Relaxed structures from a DFT study of these cases:
- an O vacancy with added N near the interface of amorphous SiO2 on amorphous InGaZnO4
- an O vacancy near the interface of amorphous SiO2 on amorphous InGaZnO4

They can include metastable forms and reference structures, such as a clean host or a free molecule. Learned potentials proposed many of the starting structures, and made any amorphous part.

A periodic cell (Ga20In20NO149Si35Zn20, charge -1), relaxed in r2SCAN:
245
Lattice="11 0 0 0 11 0 0 0 26.3236" pbc="T T T"
O 4.771 10.303 0.023
Si 9.317 10.066 0.113
O 7.626 9.969 0.172
O 9.769 0.544 0.416
O 6.729 1.89 0.408
O 1.541 7.481 0.52
Zn 8.849 2.139 0.628
O 4.642 3.748 0.566
Zn 0.453 5.777 0.603
Ga 6.284 0.156 0.733
O 2.163 2.512 0.722
O 2.127 10.456 0.8
In 5.408 5.794 0.947
O 9.549 6.025 0.996
O 6.665 7.452 1.152
O 9.99 9.029 1.187
In 8.646 7.553 1.947
Ga 0.905 8.697 1.936
Zn 2.982 3.887 1.994
In 1.889 1.004 2.198
O 9.024 3.24 2.186
O 1.046 4.728 2.202
O 6.051 10.773 2.486
O 4.295 5.401 2.677
Zn 4.608 9.373 2.728
O 2.683 8.451 2.841
Ga 10.669 3.613 2.879
O 5.99 2.851 3.147
O 10.917 7.459 3.096
O 0.723 10.245 3.121
O 0.416 2.002 3.305
O 3.503 10.918 3.322
O 3.118 2.521 3.421
Zn 7.847 2.498 3.497
O 8.158 8.556 3.696
Ga 5.555 4.515 3.794
Zn 3.644 6.989 3.76
O 7.017 5.637 3.905
Zn 0.767 5.896 3.946
Zn 7.393 10.292 3.888
In 5.023 1.209 3.991
O 8.549 0.83 4.232
O 5.125 8.206 4.247
Ga 2.224 9.855 4.168
O 10.333 4.522 4.509
In 10.629 0.611 4.67
In 9.951 8.18 4.822
O 2.403 6.118 4.915
Zn 6.82 7.405 4.898
Ga 2.546 2.211 5.166
O 6.131 10.889 5.265
O 1.749 0.552 5.367
O 4.764 4.602 5.447
In 8.384 4.946 5.402
O 7.275 3.155 5.558
O 2.652 8.995 5.705
O 10.669 9.821 5.761
O 4.26 1.908 5.878
O 8.587 6.961 5.863
Zn 5.011 9.309 5.969
O 0.189 6.984 6.112
O 1.828 3.573 6.2
O 10.093 1.857 6.319
Ga 3.134 4.966 6.279
In 7.912 1.259 6.371
Zn 10.858 3.652 6.378
Ga 1.886 7.527 6.544
Ga 5.61 3.52 6.742
O 6.221 7.943 6.905
In 1.981 10.47 7.248
O 9.427 4.773 7.298
O 8.228 10.449 7.305
O 3.021 6.383 7.416
Ga 10.013 6.611 7.536
O 4.237 10.174 7.545
Ga 4.478 0.994 7.629
O 6.121 1.836 7.608
O 6.591 4.917 7.646
Zn 10.067 9.798 7.63
Ga 7.524 8.837 7.84
O 3.962 3.859 7.857
O 2.707 1.271 8.106
O 1.577 8.6 8.195
O 9.209 8.116 8.288
Zn 10.335 1.643 8.361
Zn 5.694 6.615 8.387
O 8.462 2.218 8.466
Ga 2.373 3.014 8.49
O 0.309 10.985 8.471
Ga 7.943 4.036 8.62
O 0.526 3.257 8.702
O 0.356 6.154 8.796
Ga 6.757 1.506 9.44
In 2.352 6.903 9.425
O 4.402 7.701 9.398
O 6.862 9.238 9.521
O 4.989 0.751 9.681
Ga 10.792 4.67 9.686
In 4.755 9.652 9.705
O 6.573 3.342 9.927
Zn 4.766 4.159 9.852
O 8.951 4.864 9.952
Zn 0.932 9.614 9.993
O 3.044 2.974 10.256
O 6.416 6.321 10.417
N 3.557 5.552 10.563
O 2.845 10.118 10.744
O 7.647 0.735 10.863
In 8.362 9.663 10.861
O 10.316 10.335 10.858
In 3.136 1.113 11.041
O 1.391 8.003 11.112
Ga 7.977 5.874 11.232
Ga 4.811 6.743 11.278
O 9.783 2.497 11.447
O 0.53 4.946 11.354
Zn 2.439 4.367 11.543
O 9.046 7.301 11.675
In 7.75 2.697 11.808
Ga 10.587 0.878 11.86
O 1.276 1.56 12.04
O 4.773 8.504 12.044
O 5.737 2.502 12.389
In 0.162 6.889 12.372
Zn 10.607 3.812 12.638
O 7.606 4.666 12.586
In 2.708 8.893 12.717
O 7.574 9.473 12.776
O 3.628 1.115 13.11
O 4.607 5.737 13.187
O 9.938 0.026 13.435
O 2.191 6.857 13.438
O 2.465 4.168 13.494
Zn 8.531 7.917 13.526
Ga 5.771 9.185 13.518
Si 5.14 1.534 13.577
O 5.954 0.122 13.694
Zn 7.926 0.21 13.658
O 10.235 5.482 13.669
O 10.414 8.365 13.746
O 1.391 10.115 13.779
In 5.964 4.235 13.916
Si 3.137 5.622 13.936
In 1.927 2.071 14.02
O 8.235 2.096 14.012
O 10.869 2.682 14.185
Si 10.857 9.862 14.17
O 6.712 7.778 14.42
O 4.106 9.195 14.525
O 5.139 2.53 14.825
Si 9.466 2.54 14.994
Si 9.769 5.439 15.212
O 3.39 5.643 15.542
O 8.687 6.639 15.479
O 9.087 4.016 15.564
O 6.379 5.312 15.565
Si 7.037 6.738 15.644
O 10.398 10.026 15.737
O 2.12 2.03 16.006
O 0.068 5.644 16.144
Si 4.067 9.681 16.083
O 9.709 1.54 16.241
O 5.389 10.585 16.304
O 2.758 10.517 16.506
O 7.91 10.733 16.515
Si 9.513 10.995 16.671
O 4.409 3.737 17.101
Si 3.596 5.111 17.053
O 6.657 7.422 17.061
O 4.214 8.455 17.117
Si 2.489 0.997 17.151
Si 6.524 0.173 17.263
O 6.337 1.775 17.414
Si 0.591 5.496 17.648
O 2.106 4.936 17.698
Si 5.264 7.5 17.886
O 3.81 1.401 18.024
Si 4.983 2.513 17.95
O 4.465 6.108 18.002
O 1.293 0.919 18.242
O 9.944 10.751 18.204
O 0.563 6.993 18.285
O 10.591 4.546 18.509
O 6.462 10.537 18.756
Si 10.939 0.701 19.061
O 10.093 2.062 19.303
O 5.732 8.073 19.342
O 5.373 3.067 19.435
O 2.599 8.113 19.607
Si 1.155 7.383 19.72
Si 10.349 3.573 19.773
Si 5.867 9.597 19.916
O 3.131 4.001 20.438
O 4.343 9.959 20.359
O 0.29 0.033 20.483
O 0.164 8.396 20.502
O 1.353 6.033 20.576
O 0.662 3.52 20.705
Si 4.712 3.83 20.675
O 9.114 4.102 20.706
O 5.279 5.339 20.879
Si 3.332 8.815 20.876
Si 1.788 4.578 21.097
Si 0.611 9.717 21.344
O 6.732 9.757 21.265
O 4.048 7.638 21.749
O 2.18 9.562 21.73
O 4.956 2.989 22.035
Si 5.025 6.392 22.079
Si 8.821 3.95 22.289
O 6.489 6.954 22.42
O 7.537 3.013 22.538
O 1.941 4.724 22.692
O 10.828 9.806 22.732
Si 6.754 10.343 22.793
O 6.073 0.811 22.883
O 8.907 8.022 22.852
Si 6.105 2.41 23.006
O 10.155 3.406 23.018
O 8.536 5.393 23.03
O 8.334 10.588 23.115
Si 7.855 6.87 23.234
O 4.394 5.557 23.346
Si 9.436 9.457 23.427
O 6.091 9.336 23.844
Si 2.936 5.061 23.905
O 5.777 2.872 24.525
Si 10.573 3.427 24.59
O 2.375 6.348 24.729
O 0.749 2.345 24.815
O 2.978 3.695 24.787
O 7.577 6.912 24.839
O 9.701 9.395 25.008
O 3.007 0.928 25.108
O 2.838 9.082 25.078
O 10.909 4.921 25.176
O 9.143 3.154 25.347
Si 2.257 2.368 25.432
In 8.706 5.255 25.649
Si 2.752 7.576 25.723
In 6.188 8.448 25.661
Si 3.166 10.481 25.887
Si 5.948 3.206 26.1
O 4.304 7.281 26.211
O 6.877 4.545 26.316

A periodic cell (Ga20In20NO149Si35Zn20, net moment 1 μB), relaxed in r2SCAN:
245
Lattice="11 0 0 0 11 0 0 0 26.3236" pbc="T T T"
O 4.763 10.29 0.045
Si 9.322 10.074 0.109
O 7.63 9.964 0.176
O 6.728 1.884 0.411
O 9.771 0.545 0.45
O 1.547 7.471 0.517
Zn 8.844 2.142 0.612
O 4.647 3.74 0.572
Zn 0.449 5.775 0.59
Ga 6.284 0.148 0.735
O 2.163 2.502 0.728
O 2.115 10.431 0.809
In 5.405 5.79 0.928
O 9.543 6.018 0.991
O 6.644 7.462 1.151
O 10 9.026 1.175
In 8.632 7.562 1.907
Ga 0.914 8.706 1.91
Zn 2.995 3.873 1.98
In 1.892 0.996 2.197
O 9.039 3.227 2.189
O 1.055 4.723 2.198
O 6.051 10.768 2.494
O 4.301 5.395 2.674
Zn 4.613 9.364 2.716
O 2.701 8.445 2.838
Ga 10.684 3.603 2.871
O 10.945 7.464 3.086
O 0.729 10.238 3.133
O 5.997 2.83 3.166
O 0.443 2.005 3.331
O 3.504 10.916 3.332
O 3.134 2.525 3.438
Zn 7.853 2.471 3.471
Zn 3.656 6.978 3.747
O 8.154 8.537 3.68
Ga 5.552 4.5 3.784
O 7.013 5.62 3.909
Zn 0.789 5.897 3.908
Zn 7.395 10.275 3.879
In 5.029 1.191 4.01
O 8.546 0.818 4.237
Ga 2.235 9.834 4.161
O 5.129 8.202 4.263
O 10.353 4.517 4.508
In 10.631 0.599 4.662
In 9.949 8.168 4.793
O 2.409 6.121 4.926
Zn 6.822 7.392 4.883
Ga 2.549 2.195 5.166
O 6.148 10.869 5.286
O 1.743 0.545 5.394
O 4.761 4.575 5.444
In 8.394 4.929 5.376
O 7.273 3.147 5.584
O 2.648 8.992 5.712
O 10.595 9.822 5.763
O 4.247 1.867 5.911
O 8.582 6.948 5.859
Zn 5.016 9.294 5.981
O 0.176 6.985 6.102
O 10.096 1.852 6.313
O 1.852 3.541 6.266
Zn 10.857 3.645 6.345
Ga 3.146 4.965 6.277
In 7.914 1.238 6.364
Ga 1.876 7.512 6.516
Ga 5.626 3.499 6.733
O 6.212 7.93 6.945
O 9.427 4.763 7.293
In 1.989 10.472 7.255
O 2.958 6.351 7.445
O 8.19 10.489 7.434
Ga 9.98 6.616 7.506
O 6.125 1.816 7.618
Zn 10.047 9.802 7.636
O 4.238 10.13 7.587
Ga 4.495 0.954 7.662
O 6.579 4.904 7.672
O 3.992 3.863 7.864
Ga 7.507 8.84 7.873
O 2.734 1.25 8.206
O 1.555 8.606 8.18
Zn 10.341 1.642 8.347
O 9.195 8.116 8.291
Ga 2.373 3.023 8.42
Zn 5.722 6.598 8.411
O 8.475 2.216 8.463
O 0.311 10.986 8.462
Ga 7.956 4.026 8.604
O 0.538 3.245 8.723
O 0.324 6.159 8.788
Ga 6.794 1.475 9.422
In 2.254 6.944 9.406
O 4.339 7.593 9.44
O 6.826 9.148 9.574
O 5.014 0.71 9.699
Ga 10.769 4.661 9.659
Zn 4.823 4.132 9.785
In 4.743 9.588 9.75
O 6.598 3.315 9.922
O 8.943 4.876 9.942
Zn 0.919 9.645 9.982
O 3.083 3.04 10.23
O 6.399 6.28 10.446
N 3.608 5.57 10.521
O 2.845 10.112 10.737
O 10.307 10.339 10.848
O 7.666 0.714 10.858
In 8.356 9.643 10.881
In 3.151 1.126 10.961
O 1.382 8.014 11.093
Ga 7.987 5.87 11.237
O 0.533 4.973 11.322
O 9.781 2.525 11.416
Ga 4.859 6.712 11.395
Zn 2.355 4.294 11.48
O 9.033 7.314 11.676
Ga 10.581 0.9 11.819
In 7.748 2.686 11.792
O 1.28 1.596 11.957
O 4.782 8.51 12.028
O 5.734 2.519 12.367
In 0.155 6.917 12.361
Zn 10.574 3.841 12.62
O 7.63 4.658 12.587
In 2.708 8.932 12.716
O 7.59 9.48 12.809
O 3.621 1.114 13.04
O 4.619 5.715 13.131
O 9.939 0.063 13.406
O 2.481 4.175 13.41
O 2.22 6.864 13.38
Si 5.121 1.536 13.537
Ga 5.773 9.205 13.52
Zn 8.537 7.918 13.551
O 5.945 0.133 13.655
Zn 7.923 0.223 13.68
O 10.256 5.504 13.653
O 10.431 8.399 13.72
O 1.387 10.177 13.75
In 6.002 4.2 13.927
Si 3.14 5.617 13.894
In 1.913 2.028 13.972
O 8.225 2.115 13.999
O 10.868 2.691 14.148
Si 10.854 9.902 14.147
O 6.665 7.76 14.388
O 4.091 9.214 14.499
O 5.105 2.52 14.794
Si 9.47 2.555 14.972
Si 9.768 5.46 15.194
O 8.668 6.658 15.418
O 9.088 4.035 15.529
O 3.401 5.621 15.491
O 6.372 5.308 15.554
Si 7.014 6.743 15.622
O 10.388 10.051 15.708
O 2.127 2.036 15.951
O 0.047 5.679 16.14
Si 4.057 9.694 16.067
O 9.711 1.56 16.219
O 5.388 10.588 16.272
O 2.746 10.53 16.479
O 7.904 10.756 16.479
Si 9.506 0.016 16.654
Si 3.592 5.109 17.02
O 6.647 7.431 17.035
Si 2.476 1.014 17.118
O 4.409 3.74 17.073
O 4.205 8.462 17.09
Si 6.516 0.179 17.242
O 6.323 1.779 17.393
O 2.098 4.939 17.648
Si 0.584 5.505 17.641
Si 4.972 2.519 17.938
Si 5.253 7.508 17.866
O 3.793 1.412 17.998
O 4.455 6.115 17.961
O 1.266 0.951 18.191
O 9.931 10.764 18.184
O 0.569 6.995 18.285
O 10.59 4.546 18.496
O 6.455 10.533 18.729
Si 10.933 0.714 19.04
O 10.079 2.067 19.295
O 5.723 8.077 19.319
O 5.362 3.074 19.42
O 2.603 8.105 19.609
Si 1.156 7.381 19.725
Si 10.344 3.577 19.767
Si 5.862 9.6 19.9
O 4.339 9.962 20.343
O 0.311 0.035 20.448
O 3.127 4.004 20.423
O 0.165 8.399 20.499
O 1.346 6.029 20.579
O 0.659 3.515 20.693
Si 4.707 3.838 20.665
O 9.116 4.114 20.704
O 5.27 5.348 20.868
Si 3.334 8.818 20.875
Si 1.785 4.572 21.092
O 6.728 9.758 21.249
Si 0.614 9.726 21.329
O 2.18 9.567 21.726
O 4.056 7.649 21.752
O 4.956 3 22.026
Si 5.025 6.395 22.076
Si 8.823 3.955 22.287
O 6.492 6.949 22.419
O 7.536 3.023 22.536
O 1.942 4.704 22.688
O 10.818 9.832 22.709
Si 6.745 10.348 22.777
O 6.066 0.816 22.862
O 8.91 8.03 22.857
Si 6.103 2.414 22.995
O 10.158 3.405 23.012
O 8.544 5.397 23.043
O 8.323 10.594 23.106
Si 7.859 6.875 23.233
O 4.391 5.556 23.341
Si 9.435 9.473 23.415
O 6.079 9.347 23.835
Si 2.936 5.051 23.898
O 5.774 2.864 24.521
Si 10.574 3.421 24.584
O 2.368 6.337 24.721
O 0.747 2.337 24.821
O 2.978 3.689 24.793
O 7.577 6.919 24.84
O 9.71 9.426 24.998
O 3.002 0.916 25.125
O 2.835 9.075 25.077
O 10.909 4.914 25.175
O 9.141 3.15 25.337
Si 2.256 2.361 25.433
In 8.706 5.252 25.63
In 6.181 8.448 25.644
Si 2.751 7.565 25.711
Si 3.16 10.467 25.894
Si 5.949 3.198 26.093
O 4.304 7.271 26.195
O 6.879 4.539 26.311

A periodic cell (Ga20In20NO149Si35Zn20, charge +1), relaxed in r2SCAN:
245
Lattice="11 0 0 0 11 0 0 0 26.3236" pbc="T T T"
O 4.769 10.277 0.043
Si 9.343 10.066 0.13
O 7.649 9.963 0.204
O 6.746 1.875 0.404
O 9.81 0.523 0.514
Zn 8.874 2.12 0.535
O 1.555 7.453 0.525
O 4.667 3.723 0.582
Zn 0.457 5.757 0.582
Ga 6.286 0.14 0.736
O 2.154 2.483 0.723
O 2.131 10.404 0.812
In 5.408 5.787 0.919
O 9.55 5.991 0.984
O 6.628 7.469 1.146
O 10.017 8.994 1.176
In 8.619 7.54 1.865
Ga 0.907 8.675 1.912
Zn 3.012 3.845 1.959
O 9.1 3.181 2.142
In 1.887 0.965 2.179
O 1.075 4.701 2.201
O 6.015 10.765 2.498
O 4.293 5.381 2.669
Zn 4.576 9.356 2.7
Ga 10.72 3.566 2.865
O 2.69 8.421 2.861
O 10.959 7.431 3.097
O 0.715 10.216 3.135
O 6.022 2.783 3.192
Zn 7.866 2.388 3.326
O 0.506 1.995 3.401
O 3.163 2.511 3.44
O 3.472 10.899 3.359
O 8.152 8.526 3.635
Ga 5.563 4.468 3.745
O 7.026 5.593 3.795
Zn 3.654 6.954 3.75
Zn 7.375 10.25 3.848
Zn 0.802 5.867 3.893
In 5.001 1.175 4.034
O 8.511 0.802 4.207
Ga 2.21 9.811 4.182
O 5.12 8.197 4.265
O 10.355 4.488 4.495
In 10.591 0.546 4.638
Zn 6.82 7.376 4.767
In 9.927 8.107 4.784
O 2.394 6.107 4.968
Ga 2.465 2.129 5.116
In 8.391 4.898 5.266
O 6.16 10.862 5.297
O 1.675 0.481 5.443
O 4.812 4.58 5.412
O 7.238 3.181 5.697
O 2.648 8.974 5.734
O 8.513 6.911 5.801
O 10.466 9.789 5.75
O 4.127 1.727 5.925
Zn 5.016 9.32 5.984
O 0.176 6.977 6.146
O 1.772 3.505 6.213
Ga 3.167 4.905 6.225
O 10.034 1.788 6.279
Zn 10.771 3.586 6.348
In 7.849 1.191 6.353
Ga 1.91 7.475 6.541
Ga 5.617 3.515 6.775
O 6.112 7.939 6.983
O 9.325 4.754 7.253
In 1.995 10.418 7.297
O 3.22 6.401 7.401
Ga 9.972 6.557 7.525
O 8.071 10.448 7.536
O 6.071 1.811 7.643
Zn 9.941 9.765 7.615
Ga 4.448 0.956 7.704
O 3.889 3.798 7.667
O 4.21 10.111 7.66
O 6.378 4.878 7.922
Zn 5.178 6.6 8.045
Ga 7.435 8.751 7.966
Ga 2.275 3.044 8.238
O 1.645 8.497 8.222
Zn 10.304 1.54 8.29
O 9.155 8.043 8.289
O 2.703 1.248 8.402
O 8.464 2.172 8.412
O 0.283 10.881 8.429
O 0.428 3.175 8.614
Ga 7.997 4.016 8.577
O 0.382 5.996 8.708
Ga 6.834 1.443 9.412
In 2.249 6.732 9.431
O 5.014 0.716 9.747
Ga 10.79 4.554 9.695
O 6.765 9.032 9.683
O 4.264 7.417 9.784
In 4.694 9.557 9.822
Zn 5.314 4.465 9.853
O 8.975 4.934 9.905
O 6.781 3.259 9.974
Zn 0.923 9.546 9.962
O 2.818 3.374 10.07
N 3.441 4.835 10.195
O 6.353 6.065 10.681
In 3.126 1.238 10.79
O 2.812 10.149 10.76
O 10.308 10.277 10.82
O 7.709 0.68 10.854
In 8.332 9.617 10.948
O 1.432 7.939 11.065
O 0.542 4.997 11.328
Ga 8.06 5.818 11.303
O 9.825 2.564 11.362
Ga 4.991 6.903 11.514
Ga 10.57 0.896 11.693
O 9.002 7.342 11.716
O 1.286 1.587 11.841
In 7.803 2.642 11.834
Zn 2.4 4.442 11.763
O 4.842 8.679 12.074
O 5.756 2.585 12.327
In 0.164 6.953 12.365
Zn 10.644 3.842 12.643
O 7.748 4.612 12.66
In 2.716 9.049 12.727
O 3.624 1.178 12.896
O 7.633 9.531 12.923
O 4.548 5.841 13.043
O 9.956 0.132 13.338
O 2.22 7.035 13.446
Si 5.096 1.605 13.476
O 5.941 0.22 13.649
O 2.441 4.338 13.608
Zn 8.568 7.952 13.612
Ga 5.787 9.315 13.61
O 10.314 5.537 13.651
O 10.495 8.484 13.678
Zn 7.934 0.262 13.786
O 1.394 10.355 13.792
In 1.819 1.675 13.942
In 5.995 4.241 13.871
O 8.244 2.139 14.034
Si 3.126 5.779 13.972
O 10.898 2.668 14.135
Si 10.839 9.993 14.125
O 6.6 7.799 14.414
O 4.065 9.298 14.522
O 5.053 2.589 14.729
Si 9.506 2.59 14.983
Si 9.797 5.51 15.181
O 8.66 6.701 15.332
O 9.146 4.078 15.525
O 6.383 5.321 15.502
O 3.517 5.832 15.535
Si 7.002 6.763 15.608
O 10.346 10.114 15.672
O 2.134 1.945 15.887
Si 4.064 9.707 16.115
O 9.738 1.612 16.242
O 0.038 5.792 16.152
O 5.39 10.619 16.277
O 7.898 10.827 16.463
O 2.745 10.493 16.585
Si 9.502 0.071 16.666
O 4.396 3.793 17.029
Si 3.626 5.192 17.032
Si 2.473 1.016 17.135
O 6.702 7.394 17.059
O 4.277 8.453 17.09
Si 6.509 0.236 17.247
O 6.307 1.835 17.362
O 2.113 5.015 17.604
Si 0.594 5.568 17.643
Si 4.96 2.583 17.913
Si 5.314 7.514 17.9
O 3.787 1.47 17.985
O 4.502 6.131 18.028
O 1.26 1.007 18.201
O 9.939 10.793 18.183
O 0.578 7.041 18.318
O 10.615 4.574 18.473
O 6.47 10.592 18.732
Si 10.929 0.752 19.052
O 10.067 2.102 19.293
O 5.792 8.119 19.33
O 5.366 3.141 19.387
O 2.624 8.13 19.631
Si 10.355 3.614 19.751
Si 1.174 7.414 19.757
Si 5.896 9.645 19.908
O 4.369 9.987 20.342
O 3.141 4.045 20.413
O 0.308 0.069 20.456
O 0.187 8.434 20.529
O 1.356 6.057 20.605
O 0.675 3.537 20.667
Si 4.722 3.882 20.653
O 9.134 4.169 20.688
O 5.285 5.39 20.874
Si 3.356 8.856 20.889
Si 1.796 4.59 21.092
Si 0.634 9.769 21.346
O 6.763 9.801 21.254
O 2.205 9.624 21.728
O 4.076 7.688 21.773
O 4.979 3.028 22.004
Si 5.035 6.424 22.09
Si 8.842 3.992 22.27
O 6.503 6.973 22.445
O 7.554 3.062 22.521
O 1.952 4.686 22.691
O 10.843 9.87 22.73
Si 6.772 10.384 22.785
O 6.088 0.849 22.858
O 8.925 8.064 22.865
Si 6.124 2.448 22.979
O 10.181 3.431 22.981
O 8.569 5.425 23.049
O 8.347 10.63 23.126
Si 7.88 6.904 23.241
O 4.393 5.57 23.343
Si 9.457 9.505 23.425
O 6.101 9.384 23.841
Si 2.945 5.044 23.898
O 5.794 2.888 24.512
Si 10.591 3.421 24.552
O 2.363 6.322 24.726
O 0.755 2.33 24.801
O 2.991 3.682 24.8
O 7.601 6.937 24.852
O 9.729 9.447 25.009
O 3.005 0.903 25.126
O 2.836 9.061 25.072
O 10.919 4.902 25.172
O 9.145 3.141 25.285
Si 2.26 2.35 25.423
In 8.717 5.245 25.605
In 6.183 8.453 25.632
Si 2.752 7.552 25.708
Si 3.167 10.452 25.886
Si 5.968 3.196 26.087
O 4.306 7.263 26.19
O 6.896 4.535 26.32

A periodic cell (Ga20In20NO149Si35Zn20, charge +2, net moment 1 μB), relaxed in r2SCAN:
245
Lattice="11 0 0 0 11 0 0 0 26.3236" pbc="T T T"
Si 9.341 10.116 0.089
O 7.646 9.982 0.176
O 4.731 10.287 0.153
O 6.734 1.904 0.429
O 9.781 0.574 0.492
Zn 0.471 5.803 0.541
O 1.571 7.482 0.518
Zn 8.848 2.167 0.589
O 4.661 3.759 0.599
Ga 6.296 0.163 0.737
O 2.169 2.515 0.749
O 2.062 10.414 0.839
In 5.422 5.809 0.916
O 9.569 6.04 0.986
O 10.034 9.057 1.144
O 6.642 7.495 1.159
Ga 0.932 8.776 1.849
In 8.646 7.603 1.853
Zn 3.03 3.89 1.968
In 1.904 1.028 2.206
O 9.077 3.278 2.159
O 1.097 4.765 2.174
O 6.078 10.823 2.516
Zn 4.641 9.414 2.648
O 4.318 5.436 2.685
Ga 10.722 3.649 2.83
O 2.748 8.487 2.81
O 10.991 7.548 3.084
O 6.014 2.864 3.201
O 0.734 10.268 3.19
O 0.483 2.063 3.341
O 3.523 10.97 3.341
Zn 7.872 2.512 3.398
O 3.174 2.58 3.483
O 8.165 8.567 3.638
Zn 3.696 7.025 3.716
Ga 5.561 4.538 3.784
Zn 0.837 5.967 3.815
Zn 7.454 10.327 3.842
O 7.023 5.656 3.893
In 5.054 1.227 4.042
Ga 2.284 9.838 4.117
O 8.557 0.899 4.217
O 5.145 8.272 4.267
O 10.401 4.59 4.467
In 10.652 0.649 4.643
Zn 6.854 7.444 4.806
In 9.96 8.244 4.765
O 2.417 6.196 4.933
Ga 2.566 2.233 5.189
In 8.435 4.957 5.309
O 6.236 10.922 5.314
O 1.728 0.608 5.458
O 4.793 4.62 5.465
O 7.303 3.203 5.626
O 2.633 9.074 5.71
O 8.597 6.973 5.838
O 10.158 9.98 5.797
O 4.252 1.891 5.982
Zn 5.07 9.368 5.963
O 0.188 7.119 6.108
Ga 3.17 5.02 6.248
In 7.949 1.241 6.327
O 10.139 1.933 6.272
O 1.896 3.599 6.314
Zn 10.89 3.726 6.251
Ga 1.922 7.556 6.45
Ga 5.663 3.504 6.724
O 6.192 7.989 6.973
O 9.449 4.799 7.262
In 2.059 10.549 7.28
O 3.119 6.468 7.407
Ga 9.931 6.691 7.442
O 6.178 1.859 7.62
O 4.245 10.145 7.596
Ga 4.584 0.957 7.742
Zn 9.942 9.947 7.722
O 6.518 4.878 7.8
O 4.039 4 7.926
O 7.934 10.685 7.865
Ga 7.443 8.853 8.012
Zn 5.367 6.566 8.091
O 1.577 8.674 8.164
Zn 10.488 1.758 8.264
O 9.176 8.206 8.261
O 0.347 0.047 8.431
O 2.829 1.321 8.397
O 8.605 2.223 8.406
Ga 2.474 3.134 8.464
Ga 8.001 3.992 8.568
O 0.293 6.216 8.735
O 0.653 3.308 8.825
Ga 7.083 1.218 9.275
In 2.16 7.045 9.335
O 4.335 7.486 9.542
Ga 10.75 4.729 9.629
O 5.155 0.619 9.694
Zn 5.139 4.054 9.77
O 6.813 8.896 9.756
In 4.778 9.523 9.813
O 6.782 3.075 9.947
O 8.915 4.942 9.884
Zn 0.944 9.684 9.963
O 3.332 3.199 10.295
O 6.113 5.75 10.615
O 2.873 10.109 10.723
In 3.192 1.147 10.788
N 3.131 5.77 10.775
O 10.31 10.296 10.791
O 7.739 0.566 10.896
In 8.389 9.487 11.012
O 1.363 8.052 11.117
Ga 7.883 5.778 11.212
O 0.45 4.965 11.333
O 9.781 2.52 11.359
Ga 4.749 6.663 11.442
Zn 2.188 4.092 11.538
Ga 10.577 0.894 11.705
O 8.861 7.273 11.682
O 1.3 1.654 11.794
In 7.764 2.526 11.782
O 4.776 8.459 12.059
In 0.194 6.886 12.38
O 5.728 2.556 12.487
Zn 10.397 3.875 12.616
O 7.766 4.536 12.588
In 2.698 8.955 12.73
O 3.587 1.071 12.93
O 7.599 9.423 12.968
O 4.584 5.643 13.141
O 9.938 0.083 13.316
O 2.419 4.118 13.445
O 2.224 6.83 13.377
Si 5.05 1.425 13.491
O 5.907 0.086 13.646
Zn 8.54 7.815 13.626
O 10.437 8.42 13.626
Ga 5.761 9.116 13.578
O 10.241 5.532 13.672
O 1.371 10.258 13.725
Zn 7.922 0.159 13.792
In 1.811 1.892 13.887
In 6.095 4.287 13.86
Si 3.1 5.549 13.914
O 8.181 2.062 14.013
O 10.825 2.666 14.093
Si 10.827 9.926 14.082
O 6.588 7.625 14.412
O 4.058 9.184 14.509
O 5.075 2.553 14.676
Si 9.447 2.525 14.957
Si 9.773 5.438 15.219
O 8.657 6.637 15.427
O 9.076 4.011 15.499
O 3.393 5.582 15.499
O 6.408 5.202 15.592
O 10.321 10.037 15.631
Si 6.998 6.668 15.671
O 2.321 1.919 15.812
Si 4.033 9.623 16.099
O 9.709 1.535 16.195
O 0.05 5.639 16.155
O 5.355 10.545 16.263
O 7.872 10.748 16.437
O 2.717 10.431 16.543
Si 9.482 10.991 16.631
O 4.403 3.665 17.014
Si 3.579 5.044 17.023
Si 2.481 0.961 17.084
O 6.648 7.337 17.084
O 4.223 8.375 17.083
Si 6.487 0.133 17.243
O 6.273 1.734 17.373
O 2.088 4.856 17.643
Si 0.585 5.456 17.663
Si 5.245 7.431 17.908
O 1.184 1.025 18.038
O 3.757 1.374 18.013
Si 4.94 2.48 17.96
O 4.451 6.031 17.975
O 9.921 10.735 18.148
O 0.588 6.949 18.287
O 10.578 4.501 18.498
O 6.446 10.475 18.715
Si 10.926 0.709 18.987
O 10.052 2.034 19.3
O 5.71 8.031 19.343
O 5.33 3.074 19.414
O 2.601 8.046 19.628
Si 1.14 7.348 19.741
Si 10.334 3.542 19.782
Si 5.841 9.565 19.91
O 0.411 0.012 20.345
O 4.314 9.931 20.321
O 3.12 4.033 20.422
O 0.149 8.391 20.477
O 1.284 6.001 20.61
O 0.661 3.473 20.69
Si 4.696 3.851 20.672
O 9.11 4.095 20.71
O 5.287 5.351 20.873
Si 3.321 8.787 20.886
Si 1.765 4.55 21.108
Si 0.615 9.725 21.288
O 6.695 9.748 21.259
O 2.164 9.53 21.733
O 4.063 7.64 21.773
O 4.943 3.01 22.028
Si 5.035 6.389 22.09
Si 8.82 3.957 22.296
O 6.496 6.954 22.447
O 7.524 3.042 22.559
O 10.774 9.905 22.633
O 1.94 4.67 22.704
Si 6.71 10.361 22.781
O 6.038 0.83 22.85
O 8.916 8.053 22.862
Si 6.089 2.425 23
O 10.161 3.402 23.008
O 8.562 5.408 23.048
O 8.283 10.609 23.112
Si 7.878 6.887 23.237
O 4.394 5.54 23.346
Si 9.427 9.514 23.389
Si 2.939 5.039 23.902
O 6.03 9.382 23.855
O 5.756 2.86 24.534
Si 10.581 3.424 24.575
O 2.372 6.333 24.722
O 0.748 2.338 24.84
O 2.985 3.688 24.818
O 7.605 6.94 24.85
O 9.74 9.5 24.97
O 2.841 9.084 25.096
O 2.996 0.91 25.177
O 10.917 4.918 25.166
O 9.141 3.166 25.323
Si 2.255 2.364 25.449
In 8.721 5.262 25.625
In 6.194 8.451 25.631
Si 2.767 7.562 25.701
Si 3.143 10.46 25.933
Si 5.951 3.212 26.096
O 4.321 7.273 26.18
O 6.885 4.553 26.304
